Relaxed surfaces of Ti2O3 (R-3c)

Miller indices refer to the conventional cell with roughly a = 5.1 Å, c = 13.4 Å. A slab's termination, or an adsorbate's site, needn't be the most stable one. Unless it was free, the lattice is the bulk crystal's, which may come from another functional.

A (01-12) slab (24 O and 16 Ti atoms), relaxed in r2SCAN:
40
Lattice="5.0953 0 0 0 5.4494 0 0 0 28.1806" pbc="T T F"
O 1.701 1.414 7.375
O 0.846 4.139 7.375
Ti 0.16 2.406 7.914
Ti 2.387 5.131 7.914
O 4.144 0.79 8.404
O 3.499 3.515 8.404
Ti 2.557 1.898 9.159
Ti 5.086 4.623 9.159
O 1.73 0.097 9.718
O 0.818 2.822 9.718
O 3.355 1.92 11.055
O 4.288 4.645 11.055
Ti 2.567 0.089 11.554
Ti 5.076 2.813 11.554
O 0.945 1.188 12.234
O 1.603 3.913 12.234
Ti 2.549 2.282 12.923
Ti 5.094 5.007 12.923
O 3.355 0.453 13.406
O 4.288 3.177 13.406
O 1.741 2.288 14.775
O 0.807 5.013 14.775
Ti 2.547 0.458 15.258
Ti 0.001 3.183 15.258
O 4.15 1.552 15.947
O 3.492 4.277 15.947
Ti 2.528 2.652 16.627
Ti 0.019 5.377 16.627
O 1.74 0.821 17.126
O 0.807 3.545 17.126
O 3.365 2.643 18.463
O 4.278 5.368 18.463
Ti 2.539 0.843 19.022
Ti 0.009 3.567 19.022
O 0.951 1.951 19.777
O 1.597 4.675 19.777
Ti 4.935 0.334 20.267
Ti 2.708 3.059 20.267
O 3.394 1.327 20.805
O 4.249 4.051 20.805

A (11-23) slab (60 O and 40 Ti atoms), relaxed in r2SCAN:
100
Lattice="8.8257 0 0 -2.9424 10.4944 0 0 0 25.6931" pbc="T T F"
Ti 6.132 0.458 7.92
Ti 4.661 5.705 7.92
O 6.035 2.268 8.211
O 0.137 2.403 8.222
O 4.564 7.516 8.211
O -1.334 7.65 8.222
O 2.918 2.373 8.314
O 1.446 7.62 8.314
O 6.213 4.928 8.427
O 4.742 10.176 8.427
Ti 1.564 3.774 8.469
O 0.038 5.005 8.511
Ti 0.093 9.021 8.469
O -1.433 10.253 8.511
O 2.973 5.22 8.604
O 1.502 10.467 8.604
Ti 7.52 3.535 8.667
Ti 6.049 8.782 8.667
Ti 1.449 1.486 9.448
Ti -0.022 6.733 9.448
Ti 4.357 1.897 9.463
Ti 2.886 7.144 9.463
O 1.513 3.422 10.376
Ti 5.858 5.132 10.434
O 0.042 8.67 10.376
Ti 4.386 10.379 10.434
O 4.528 3.571 10.519
O 7.282 3.583 10.524
O 3.057 8.819 10.519
O 5.811 8.83 10.524
Ti 2.965 4.848 10.678
Ti 1.493 10.095 10.678
O 2.986 1.076 10.765
O -0.024 1.17 10.847
O 1.515 6.323 10.765
O -1.495 6.417 10.847
O 5.768 1.145 10.883
O 4.297 6.392 10.883
Ti 0.045 3.062 11.684
Ti -1.426 8.309 11.684
Ti 5.883 2.797 11.879
Ti 4.412 8.044 11.879
O 5.872 4.742 12.535
O 4.401 9.989 12.535
O 0.077 4.807 12.69
O 2.838 4.788 12.696
O 1.367 10.035 12.696
O -1.394 10.054 12.69
Ti 2.952 1.075 12.773
Ti 1.481 6.322 12.773
Ti -0.01 0.8 12.92
Ti -1.481 6.047 12.92
O 1.394 2.315 13.003
O 7.459 2.334 12.997
O -0.077 7.562 13.003
O 5.987 7.581 12.997
O 4.425 2.38 13.158
O 2.954 7.627 13.158
Ti 4.414 4.325 13.814
Ti 2.943 9.572 13.814
Ti 1.426 4.06 14.009
Ti -0.045 9.307 14.009
O 2.966 0.705 14.846
O 6 0.73 14.81
O 1.495 5.952 14.846
O 4.529 5.977 14.81
O -0.044 0.799 14.928
O -1.515 6.046 14.928
Ti 7.332 2.274 15.015
Ti 5.861 7.521 15.015
O 3.015 3.539 15.169
O 5.768 3.551 15.174
O 1.543 8.787 15.169
O 4.297 8.798 15.174
Ti 4.439 1.99 15.259
O -0.042 3.7 15.317
Ti 2.968 7.237 15.259
O -1.513 8.947 15.317
Ti 1.493 0.389 16.246
Ti 5.939 5.225 16.23
Ti 0.022 5.636 16.246
Ti 4.468 10.472 16.23
Ti 2.777 3.587 17.026
Ti 1.305 8.834 17.026
O 7.324 1.902 17.09
O 5.853 7.149 17.09
O 1.433 2.117 17.182
Ti -0.093 3.348 17.224
O -0.038 7.364 17.182
Ti -1.564 8.595 17.224
O 4.084 2.194 17.266
O 2.612 7.441 17.266
O 7.379 4.749 17.379
O 5.908 9.997 17.379
O 1.334 4.719 17.471
O 4.262 4.854 17.482
O -0.137 9.966 17.471
O 2.791 10.101 17.482
Ti 5.636 1.417 17.773
Ti 4.164 6.664 17.773

A (0001) slab (36 O and 24 Ti atoms), relaxed in r2SCAN:
60
Lattice="5.0953 0 0 0 8.8257 0 0 0 28.1673" pbc="T T F"
Ti 0 -0.001 7.847
Ti 2.548 4.412 7.847
O 1.765 0.042 8.343
O 4.176 1.506 8.342
O 1.703 2.862 8.342
O 4.312 4.455 8.343
O 1.628 5.919 8.342
O 4.251 7.275 8.342
Ti 0.001 2.941 9.383
Ti 2.548 7.354 9.383
Ti 2.548 1.47 9.56
Ti 0 5.883 9.56
O 0.836 1.548 10.644
O 3.471 2.914 10.643
O 0.789 4.361 10.643
O 3.383 5.961 10.644
O 0.924 7.327 10.643
O 3.336 8.774 10.643
Ti 0 -0.001 11.628
Ti 2.548 4.412 11.628
Ti 0 2.941 11.95
Ti 2.548 7.354 11.95
O 1.598 0 12.938
O 4.295 1.382 12.938
O 1.75 3.028 12.939
O 4.145 4.413 12.938
O 1.748 5.795 12.938
O 4.297 7.441 12.939
Ti 2.548 1.47 13.927
Ti 0 5.883 13.927
Ti 0 -0.001 14.241
Ti 2.548 4.412 14.241
O 3.348 0.087 15.229
O 0.95 1.469 15.229
O 3.346 2.855 15.229
O 0.8 4.5 15.229
O 3.498 5.882 15.229
O 0.798 7.268 15.229
Ti 0 2.942 16.217
Ti 2.548 7.354 16.217
Ti 2.548 1.471 16.539
Ti 0 5.883 16.539
O 4.306 1.522 17.524
O 1.624 2.969 17.524
O 4.259 4.334 17.524
O 1.759 5.935 17.524
O 4.172 7.381 17.524
O 1.712 8.747 17.524
Ti 0 -0.001 18.608
Ti 2.548 4.412 18.608
Ti 5.095 2.942 18.785
Ti 2.547 7.355 18.785
O 0.783 1.427 19.825
O 3.392 3.02 19.825
O 0.919 4.377 19.825
O 3.33 5.84 19.825
O 0.844 7.433 19.825
O 3.467 8.79 19.825
Ti 2.547 1.47 20.32
Ti 0 5.883 20.32
